Relaxed point defects in CuMg2AlTe4 (I-42m)

Each is one defect in a periodic cell, named by the atoms that it adds and removes. Nearby atoms may have rearranged, and its site needn't be the most stable one. Unless it was free, the lattice is the bulk crystal's, which may come from another functional.

Al in place of one Te atom (Al7Cu6Mg12Te23, charge +3), loosely relaxed in r2SCAN+rVV10:
48
Lattice="3.101 -9.3029 -6.2604 3.101 9.3029 -6.2604 9.3029 -3.101 6.2604" pbc="T T T"
Mg 6.195 -3.124 -9.428
Te 10.718 -1.591 -7.804
Te 4.71 -1.485 -7.767
Te 4.607 4.471 -7.8
Te 7.777 -4.592 -7.744
Al 6.215 -6.175 -6.364
Cu 9.304 -3.144 -6.264
Cu 3.17 -3.029 -6.291
Al 8.009 1.833 -6.17
Al 6.105 -0.1 -6.074
Te 13.865 -1.6 -4.976
Te 4.563 7.677 -4.98
Te 7.812 -7.603 -4.854
Te 4.778 -4.531 -4.906
Te 10.738 1.449 -4.913
Te 7.613 4.521 -4.878
Te 10.878 -4.614 -4.846
Te 7.814 -1.608 -4.799
Te 4.551 1.529 -4.771
Mg 6.587 -9.669 -3.734
Mg 2.795 -5.837 -3.707
Mg 9.412 -6.171 -3.133
Mg 6.193 -3.051 -3.074
Mg 12.39 -3.067 -3.145
Mg 3.02 -0.073 -3.071
Mg 12.35 3.071 -3.149
Mg 9.293 6.108 -3.126
Mg 9.273 -0.081 -3.005
Mg 6.106 2.986 -3.014
Te 7.852 -4.576 -1.503
Te 1.523 1.558 -1.454
Te 10.839 4.596 -1.466
Te 10.918 -7.708 -1.442
Te 10.9 -1.559 -1.398
Te 4.658 -1.537 -1.396
Te 7.725 1.49 -1.403
Al 9.283 -9.343 -0.229
Al 3.005 -3.154 -0.195
Cu 12.379 -0.017 0.028
Al 9.292 3.066 0.016
Al 9.342 -3.066 0.069
Cu 6.169 0.005 0.082
Cu 6.612 -5.753 0.302
Te 10.854 -4.728 1.442
Te 10.854 1.516 1.439
Te 7.688 -1.584 1.473
Mg 9.284 -0.018 3.104
Cu 9.27 -3.105 6.145

Al in place of one Te atom (Al7Cu6Mg12Te23, charge -1), loosely relaxed in r2SCAN+rVV10:
48
Lattice="3.101 -9.3029 -6.2604 3.101 9.3029 -6.2604 9.3029 -3.101 6.2604" pbc="T T T"
Mg 6.169 -3.064 -9.414
Te 7.79 -4.603 -7.78
Te 10.53 -1.254 -7.777
Te 4.932 4.366 -7.762
Te 4.604 -1.586 -7.694
Al 7.943 1.678 -7.278
Al 6.235 -6.145 -6.329
Cu 9.287 -3.034 -6.298
Al 6.275 0.012 -6.305
Al 12.296 0.053 -6.282
Cu 3.188 3.094 -6.277
Al 6.264 6.098 -6.261
Cu 9.361 3.136 -6.154
Te 7.757 -7.736 -4.887
Te 4.627 -4.658 -4.877
Te 10.829 -4.618 -4.881
Te 13.863 -1.585 -4.915
Te 4.614 7.686 -4.938
Te 4.615 1.503 -4.777
Te 7.71 -1.657 -4.744
Te 10.897 1.595 -4.686
Te 7.84 4.694 -4.699
Mg 5.749 -8.914 -3.36
Mg 3.473 -6.654 -3.316
Mg 9.275 -6.177 -3.164
Mg 6.203 3.066 -3.173
Mg 6.177 -3.21 -3.085
Mg 12.397 -3.123 -3.132
Mg 9.283 -0.059 -3.144
Mg 3.102 -0.023 -3.084
Mg 12.571 2.975 -2.998
Mg 9.173 6.4 -3.003
Te 10.82 -7.745 -1.473
Te 7.745 1.523 -1.458
Te 10.837 4.657 -1.532
Te 7.789 -4.668 -1.373
Te 4.678 -1.583 -1.423
Te 10.889 -1.537 -1.42
Te 1.53 1.559 -1.445
Cu 12.351 6.177 -0.05
Cu 12.35 -6.212 -0.022
Al 9.331 -3.091 0.041
Cu 6.214 -0.015 -0.006
Al 9.306 3.112 -0.039
Te 10.894 1.545 1.376
Te 10.866 -4.69 1.493
Te 7.737 -1.531 1.479
Mg 9.326 0.036 3.106

Al in place of one Te atom (Al7Cu6Mg12Te23, charge -3), loosely relaxed in r2SCAN+rVV10:
48
Lattice="3.101 -9.3029 -6.2604 3.101 9.3029 -6.2604 9.3029 -3.101 6.2604" pbc="T T T"
Mg 6.178 -3.063 -9.378
Mg 8.98 0.094 -9.198
Mg 6.309 2.752 -9.199
Te 4.67 4.639 -7.755
Te 7.726 -4.666 -7.696
Te 10.804 -1.59 -7.72
Te 4.659 -1.536 -7.709
Al 8.167 1.946 -7.591
Al 6.562 0.305 -6.775
Al 12.343 -0.053 -6.262
Al 6.199 6.16 -6.274
Al 6.154 -6.218 -6.232
Cu 9.269 -3.108 -6.208
Cu 15.477 -3.137 -6.24
Cu 3.181 3.135 -6.22
Te 7.689 -7.861 -4.853
Te 4.664 1.516 -4.864
Te 4.525 -4.715 -4.828
Te 10.788 -4.712 -4.8
Te 7.669 -1.615 -4.837
Te 13.924 -1.585 -4.833
Te 4.649 7.726 -4.843
Te 10.897 1.532 -4.731
Te 7.761 4.701 -4.725
Mg 6.182 -3.201 -3.185
Mg 9.242 -0.106 -3.216
Mg 3.148 0.049 -3.158
Mg 6.116 3.071 -3.184
Mg 9.159 -6.277 -3.133
Mg 12.411 -3.162 -3.144
Te 4.663 -1.588 -1.478
Te 10.935 -1.475 -1.474
Te 1.5 1.511 -1.454
Te 7.749 1.534 -1.51
Te 10.801 -7.756 -1.447
Te 7.776 -4.622 -1.373
Te 10.843 4.639 -1.447
Al 9.379 -3.039 -0.05
Cu 6.19 0.018 -0.06
Cu 12.418 -6.202 -0.043
Al 9.268 3.079 -0.007
Cu 6.324 -6.096 0.2
Te 10.874 -4.644 1.429
Te 7.761 -1.518 1.414
Te 10.856 1.544 1.431
Mg 9.346 -6.197 3.144
Mg 9.291 0.021 3.137
Mg 6.215 -3.043 3.158

Al in place of one Te atom (Al7Cu6Mg12Te23, charge -2, atomic moments summing to 0.3 μB), loosely relaxed in r2SCAN+rVV10:
48
Lattice="3.101 -9.3029 -6.2604 3.101 9.3029 -6.2604 9.3029 -3.101 6.2604" pbc="T T T"
Mg 6.18 -3.048 -9.399
Mg 8.927 0.302 -9.428
Mg 6.493 2.707 -9.413
Te 7.768 -4.628 -7.751
Te 10.687 -1.422 -7.78
Te 4.801 4.508 -7.768
Te 4.612 -1.58 -7.689
Al 7.967 1.748 -7.403
Al 6.357 0.108 -6.434
Al 6.209 -6.168 -6.287
Cu 9.293 -3.057 -6.283
Al 12.316 -0.007 -6.279
Cu 3.185 3.115 -6.258
Al 6.217 6.132 -6.263
Te 7.74 -7.777 -4.871
Te 4.591 -4.675 -4.854
Te 13.902 -1.575 -4.873
Te 4.634 7.729 -4.885
Te 10.82 -4.648 -4.849
Te 7.699 -1.648 -4.784
Te 4.62 1.505 -4.803
Te 10.887 1.571 -4.731
Te 7.801 4.697 -4.727
Mg 9.242 -6.209 -3.151
Mg 9.273 -0.069 -3.185
Mg 6.178 3.069 -3.188
Mg 6.18 -3.203 -3.118
Mg 12.416 -3.132 -3.136
Mg 3.112 -0.004 -3.106
Mg 12.498 3.026 -3.053
Mg 9.252 6.315 -3.054
Te 10.813 -7.755 -1.462
Te 7.748 1.526 -1.48
Te 10.845 4.644 -1.489
Te 7.779 -4.655 -1.376
Te 4.672 -1.583 -1.439
Te 10.909 -1.506 -1.446
Te 1.521 1.544 -1.442
Cu 12.363 -6.216 -0.024
Al 9.355 -3.074 -0.007
Cu 6.21 -0.006 -0.022
Al 9.292 3.096 -0.02
Cu 12.358 6.181 -0.019
Cu 6.259 -6.152 0.108
Te 7.757 -1.533 1.445
Te 10.881 1.548 1.409
Te 10.861 -4.674 1.469
Mg 9.313 0.028 3.12

Al in place of one Cu atom (Al7Cu5Mg12Te24, charge +2), relaxed in r2SCAN+rVV10:
48
Lattice="3.101 -9.3029 -6.2604 3.101 9.3029 -6.2604 9.3029 -3.101 6.2604" pbc="T T T"
Mg 6.139 -3.13 -9.325
Te 7.754 -4.658 -7.703
Te 4.636 -1.56 -7.676
Te 10.819 -1.592 -7.71
Te 7.76 1.558 -7.659
Te 4.62 4.623 -7.701
Cu 9.268 -3.108 -6.261
Cu 3.102 3.076 -6.254
Al 6.24 -6.16 -6.176
Al 6.195 -0.006 -6.229
Cu 9.305 3.106 -6.248
Te 7.782 -7.775 -4.822
Te 4.621 -4.631 -4.815
Te 10.824 -4.632 -4.828
Te 7.76 -1.57 -4.817
Te 13.944 -1.553 -4.799
Te 10.845 1.54 -4.825
Te 4.635 1.566 -4.808
Te 7.746 4.646 -4.817
Te 4.656 7.745 -4.795
Mg 3.139 -0.072 -3.187
Mg 6.23 -9.23 -3.079
Mg 3.167 -6.181 -3.075
Mg 9.293 -6.19 -3.117
Mg 12.36 -3.169 -3.08
Mg 6.216 -3.106 -3.128
Mg 9.304 -0.024 -3.135
Mg 6.198 3.091 -3.128
Te 1.562 1.552 -1.47
Te 7.769 1.554 -1.456
Te 10.844 4.64 -1.475
Te 10.879 -7.736 -1.446
Te 7.729 -4.672 -1.435
Te 4.684 -1.524 -1.439
Te 10.88 -1.531 -1.449
Al 9.256 -9.267 -0.086
Al 3.148 -3.14 -0.084
Cu 12.398 -6.198 0.002
Al 9.307 -3.102 -0.039
Cu 6.227 0.023 -0.017
Al 9.261 3.056 0.079
Te 10.853 -4.661 1.413
Te 7.752 -1.535 1.398
Te 10.888 1.526 1.446
Mg 9.364 -6.246 3.063
Mg 6.174 -3.033 3.058
Mg 9.241 0.025 3.076
Al 9.301 -3.105 6.251

Al in place of one Mg atom (Al17Cu16Mg31Te64, charge +1), relaxed in r2SCAN+rVV10:
128
Lattice="12.4038 12.4038 0 -12.4038 12.4038 0 0 12.4038 12.5208" pbc="T T T"
Al -3.103 3.147 0.005
Cu -0.02 6.187 0.049
Al 3.093 9.304 0.004
Al -9.304 15.45 0.005
Al -3.101 15.5 0
Al -3.095 21.702 0.006
Cu 0.016 24.82 0.038
Te 4.658 7.729 1.433
Te -4.664 10.858 1.45
Te 1.536 10.867 1.441
Te 7.748 10.874 1.437
Te -7.726 13.931 1.446
Te -1.54 13.94 1.439
Te 4.653 13.934 1.432
Te -4.66 17.065 1.439
Te 1.532 17.061 1.44
Te 7.714 17.064 1.444
Te -1.542 20.131 1.44
Te 4.656 20.14 1.445
Te 1.483 4.6 1.521
Te -1.548 7.752 1.453
Te 10.919 13.991 1.521
Te 1.536 23.247 1.452
Mg -3.124 6.206 3.099
Mg -0.01 9.323 3.132
Mg 6.202 9.301 3.128
Mg -9.286 12.378 3.1
Mg -3.099 12.404 3.129
Mg 3.096 12.404 3.133
Mg -6.183 15.503 3.131
Mg -0.003 15.5 3.132
Mg 6.174 15.492 3.13
Mg -3.1 18.594 3.135
Mg 3.094 18.595 3.128
Mg 0.004 21.672 3.133
Mg 6.199 21.699 3.134
Al -0.001 27.901 3.131
Mg -9.289 18.621 3.155
Mg -3.111 24.782 3.164
Te 10.896 16.982 4.739
Te 1.503 26.412 4.737
Te 1.564 7.777 4.811
Te -1.567 10.847 4.827
Te 4.638 10.839 4.818
Te -4.636 13.962 4.822
Te 1.56 13.964 4.82
Te 7.747 13.955 4.808
Te -7.755 17.041 4.807
Te -1.564 17.035 4.826
Te 4.634 17.041 4.822
Te -4.645 20.159 4.816
Te 1.567 20.155 4.829
Te 7.772 20.155 4.825
Te -1.569 23.215 4.82
Te 4.627 23.245 4.828
Cu -9.318 15.512 6.217
Cu 9.313 15.486 6.216
Cu -3.1 9.304 6.263
Al -6.201 12.406 6.256
Al 0.001 12.407 6.262
Cu -3.104 15.505 6.27
Cu 3.098 15.502 6.26
Al -12.354 18.601 6.253
Al -6.202 18.606 6.266
Al -0.004 18.597 6.263
Al 6.197 18.598 6.259
Cu -9.3 21.714 6.271
Cu -3.112 21.683 6.274
Cu 3.097 21.7 6.273
Al -6.213 24.8 6.271
Al -0.055 24.804 6.258
Te 1.554 10.837 7.707
Te -1.567 13.961 7.706
Te 4.637 13.967 7.709
Te -4.649 17.033 7.707
Te 1.562 17.038 7.703
Te 7.783 17.027 7.673
Te 10.846 20.132 7.672
Te -7.77 20.161 7.701
Te -1.558 20.158 7.712
Te 4.638 20.155 7.713
Te -4.644 23.237 7.7
Te 7.761 23.247 7.706
Te 1.553 23.271 7.675
Te -1.576 26.378 7.699
Te 4.616 26.372 7.674
Te 1.567 29.424 7.693
Mg -0.002 15.5 9.379
Mg 6.203 15.508 9.392
Mg -3.111 18.602 9.389
Mg 3.086 18.599 9.4
Mg -6.207 21.699 9.39
Mg 0.007 21.7 9.391
Mg 6.2 21.703 9.392
Mg 12.394 21.701 9.389
Mg -9.299 24.794 9.39
Mg -3.115 24.798 9.394
Mg 3.097 24.812 9.386
Mg 9.31 24.803 9.396
Mg -0.004 27.903 9.402
Mg 6.195 27.891 9.391
Mg -3.102 30.996 9.385
Mg 3.101 31.007 9.391
Te 1.524 13.931 11.083
Te -1.525 17.07 11.085
Te 4.633 17.057 11.109
Te -4.666 20.14 11.08
Te 1.525 20.121 11.111
Te 7.748 20.143 11.075
Te -7.742 23.262 11.082
Te -1.538 23.265 11.073
Te 4.653 23.263 11.073
Te 10.874 23.284 11.106
Te -4.667 26.346 11.079
Te 1.535 26.34 11.079
Te 7.768 26.346 11.108
Te -1.543 29.465 11.076
Te 4.659 29.46 11.073
Te 1.53 32.541 11.076
Cu -6.219 18.613 12.511
Al -3.109 21.713 12.512
Cu -6.192 24.795 12.517
Cu -0.006 24.807 12.519
Cu 6.195 24.806 12.515
Al 3.093 27.909 12.519
Cu -6.196 31.006 12.516
Cu -0.004 31.001 12.518
Al 3.1 34.099 12.512

One Cu vacancy (Al16Cu15Mg32Te64, charge -1), relaxed in r2SCAN+rVV10:
127
Lattice="12.4038 12.4038 0 -12.4038 12.4038 0 0 12.4038 12.5208" pbc="T T T"
Cu 0.001 6.19 0
Al -3.103 9.303 0.005
Cu -0.001 12.403 -0.001
Cu 6.219 12.403 0.004
Al 3.101 15.505 0.006
Al 9.312 15.498 0.049
Cu -6.202 18.607 0.009
Cu -0.005 18.616 0.001
Al 3.091 21.711 0.048
Te 1.55 4.657 1.438
Te -1.537 7.739 1.442
Te 4.66 7.745 1.446
Te -4.668 10.864 1.443
Te 1.54 10.863 1.446
Te 7.751 10.855 1.443
Te -1.542 13.941 1.443
Te 4.665 13.94 1.444
Te 10.888 13.926 1.374
Te -7.751 13.951 1.434
Te -4.66 17.06 1.447
Te 1.535 17.065 1.445
Te 7.725 17.082 1.446
Te -1.551 20.149 1.436
Te 4.678 20.123 1.443
Te 1.523 23.283 1.379
Mg 3.091 6.196 3.124
Mg -0.003 9.302 3.138
Mg 6.208 9.313 3.126
Mg -3.102 12.397 3.136
Mg 3.103 12.404 3.138
Mg 9.336 12.448 3.079
Mg -6.21 15.49 3.122
Mg 0.001 15.501 3.138
Mg 6.208 15.505 3.133
Mg 12.363 15.478 3.079
Mg -3.09 18.607 3.125
Mg 3.106 18.603 3.133
Mg 9.302 18.6 3.132
Mg 0.043 21.73 3.078
Mg 6.197 21.698 3.132
Mg 3.075 24.761 3.078
Te 1.566 7.766 4.824
Te -1.559 10.844 4.829
Te 4.637 10.836 4.827
Te -4.638 13.967 4.823
Te 1.557 13.958 4.828
Te 7.766 13.953 4.811
Te -7.76 17.045 4.813
Te -1.565 17.038 4.827
Te 4.64 17.037 4.827
Te 10.852 17.04 4.812
Te -4.642 20.162 4.813
Te 1.554 20.165 4.81
Te 7.767 20.167 4.822
Te -1.558 23.245 4.788
Te 4.639 23.252 4.811
Te 1.561 26.365 4.785
Cu -9.309 15.498 6.237
Cu -3.095 21.714 6.239
Al 0.001 24.808 6.228
Al -0.002 12.404 6.292
Al 6.201 12.408 6.26
Cu -3.096 15.499 6.281
Cu 3.098 15.501 6.271
Cu 9.305 15.502 6.252
Al -6.203 18.606 6.26
Al 0.004 18.606 6.26
Al 6.202 18.606 6.26
Al 12.399 18.607 6.259
Cu -9.31 21.714 6.282
Cu 3.098 21.708 6.251
Cu 9.303 21.709 6.27
Al 6.2 24.804 6.259
Te 1.558 10.843 7.733
Te -1.563 13.962 7.734
Te 4.639 13.954 7.712
Te -4.644 17.045 7.707
Te 1.552 17.041 7.708
Te 7.767 17.04 7.695
Te -7.763 20.162 7.709
Te -1.566 20.169 7.696
Te 4.636 20.167 7.697
Te 10.85 20.167 7.71
Te -4.639 23.239 7.694
Te 1.558 23.248 7.692
Te 7.762 23.253 7.708
Te -1.558 26.361 7.694
Te 4.636 26.371 7.695
Te 1.564 29.442 7.692
Mg 3.069 12.447 9.443
Mg 0.04 15.478 9.44
Mg 6.2 15.505 9.387
Mg -3.091 18.599 9.396
Mg 3.103 18.599 9.388
Mg 9.299 18.607 9.388
Mg -6.208 21.716 9.396
Mg 0.003 21.704 9.383
Mg 6.205 21.7 9.388
Mg 12.36 21.732 9.442
Mg -3.104 24.807 9.383
Mg 3.102 24.802 9.384
Mg 9.326 24.764 9.44
Mg -0.001 27.905 9.381
Mg 6.208 27.894 9.397
Mg 3.088 31.01 9.396
Te 1.515 13.926 11.146
Te -1.549 17.061 11.082
Te 4.68 17.082 11.074
Te -4.659 20.148 11.075
Te 1.539 20.143 11.078
Te 7.725 20.126 11.077
Te -7.753 23.255 11.079
Te -1.541 23.265 11.074
Te 4.666 23.27 11.078
Te 10.878 23.286 11.139
Te -4.666 26.34 11.079
Te 1.541 26.346 11.077
Te 7.748 26.356 11.086
Te -1.54 29.466 11.074
Te 4.658 29.463 11.073
Te 1.546 32.55 11.085
Al 3.091 15.499 12.47
Cu -6.202 18.605 12.51
Al 3.102 21.708 12.516
Al 9.31 21.716 12.472
Cu -6.222 24.805 12.519
Al -3.104 27.908 12.515

Mg in place of one Al atom (Al15Cu16Mg33Te64, charge -1), relaxed in r2SCAN+rVV10:
128
Lattice="12.4038 12.4038 0 -12.4038 12.4038 0 0 12.4038 12.5208" pbc="T T T"
Al -3.093 3.098 0.008
Al 3.106 3.109 0
Cu -6.2 6.205 0.001
Al 9.297 9.298 0
Cu -6.202 12.394 0.001
Cu 6.203 12.417 0.001
Cu 0.013 18.606 0.002
Al 3.095 21.719 0.009
Cu -0.001 24.811 0.01
Te 1.54 4.678 1.422
Te -1.541 7.744 1.442
Te 4.663 7.735 1.447
Te -4.662 10.861 1.445
Te 1.542 10.861 1.441
Te 7.727 10.861 1.423
Te -7.728 13.946 1.421
Te -1.538 13.942 1.436
Te 4.664 13.947 1.444
Te -4.666 17.066 1.447
Te 1.544 17.062 1.445
Te 7.744 17.067 1.444
Te -1.543 20.128 1.42
Te 4.662 20.147 1.441
Te 10.863 13.946 1.452
Te 1.539 23.269 1.454
Mg -3.091 6.198 3.135
Mg 0.007 9.297 3.13
Mg 6.205 9.304 3.128
Mg -9.307 12.445 3.132
Mg -3.103 12.408 3.127
Mg 3.106 12.399 3.128
Mg -12.362 15.5 3.132
Mg -6.21 15.502 3.131
Mg -0.007 15.508 3.128
Mg 6.21 15.499 3.136
Mg -9.302 18.594 3.132
Mg -3.102 18.611 3.128
Mg 3.097 18.609 3.134
Mg -0.041 21.709 3.129
Mg 6.196 21.713 3.136
Mg -3.097 24.768 3.13
Te 1.57 7.762 4.821
Te -1.558 10.844 4.815
Te 4.646 10.845 4.821
Te -4.644 13.964 4.82
Te 1.56 13.965 4.813
Te 7.774 13.964 4.812
Te -7.753 17.049 4.823
Te -1.567 17.046 4.82
Te 4.645 17.047 4.813
Te 10.852 17.042 4.812
Te -4.656 20.154 4.815
Te 1.557 20.172 4.808
Te 7.762 20.164 4.812
Te -1.636 23.172 4.762
Te 4.633 23.249 4.812
Te 1.637 26.444 4.765
Cu -3.129 21.691 6.246
Cu -3.101 9.302 6.252
Al 0 12.407 6.261
Cu -9.283 15.522 6.265
Cu -3.106 15.507 6.267
Cu 3.1 15.512 6.254
Cu 9.297 15.526 6.266
Al -6.204 18.606 6.254
Al -0.005 18.624 6.257
Al 6.204 18.607 6.267
Cu -9.297 21.71 6.268
Cu 3.112 21.691 6.266
Al -6.185 24.815 6.261
Mg 0 24.808 6.26
Al 6.186 24.807 6.26
Al 0.006 30.999 6.261
Te 1.562 10.847 7.706
Te -1.561 13.963 7.708
Te 4.644 13.972 7.7
Te -4.644 17.047 7.707
Te 1.558 17.051 7.697
Te 7.759 17.055 7.699
Te -7.76 20.166 7.71
Te -1.564 20.175 7.705
Te 4.651 20.155 7.7
Te 10.844 20.165 7.7
Te 7.761 23.242 7.698
Te -4.634 23.251 7.707
Te 4.637 26.363 7.714
Te 1.562 29.445 7.712
Te 1.634 23.172 7.76
Te -1.632 26.443 7.761
Mg 3.107 12.412 9.393
Mg 0.006 15.508 9.391
Mg -3.095 18.612 9.384
Mg 3.101 18.612 9.388
Mg -6.195 21.715 9.386
Mg 0.037 21.706 9.387
Mg 6.196 21.703 9.388
Mg -3.095 24.846 9.39
Mg 3.101 24.763 9.392
Mg 9.298 24.8 9.392
Mg -6.188 27.909 9.388
Mg -0.034 27.903 9.392
Mg 6.201 27.901 9.388
Mg -3.095 31.001 9.39
Mg 3.097 31.007 9.39
Mg -0.002 34.107 9.393
Te 1.541 13.945 11.081
Te -1.544 17.065 11.074
Te 4.665 17.067 11.068
Te -4.66 20.147 11.08
Te 1.542 20.129 11.097
Te 7.742 20.141 11.071
Te -7.743 23.265 11.076
Te -1.539 23.264 11.067
Te 4.681 23.261 11.099
Te 10.864 23.266 11.081
Te -4.676 26.347 11.098
Te 1.547 26.347 11.069
Te 7.747 26.35 11.08
Te -1.538 29.483 11.097
Te 4.665 29.469 11.08
Te 1.545 32.553 11.081
Cu -0.014 18.607 12.519
Cu 6.202 18.606 12.518
Al -3.094 21.717 12.514
Al 3.106 21.7 12.519
Cu 0.003 24.807 12.509
Al -3.106 27.915 12.518
Al 3.097 27.903 12.514
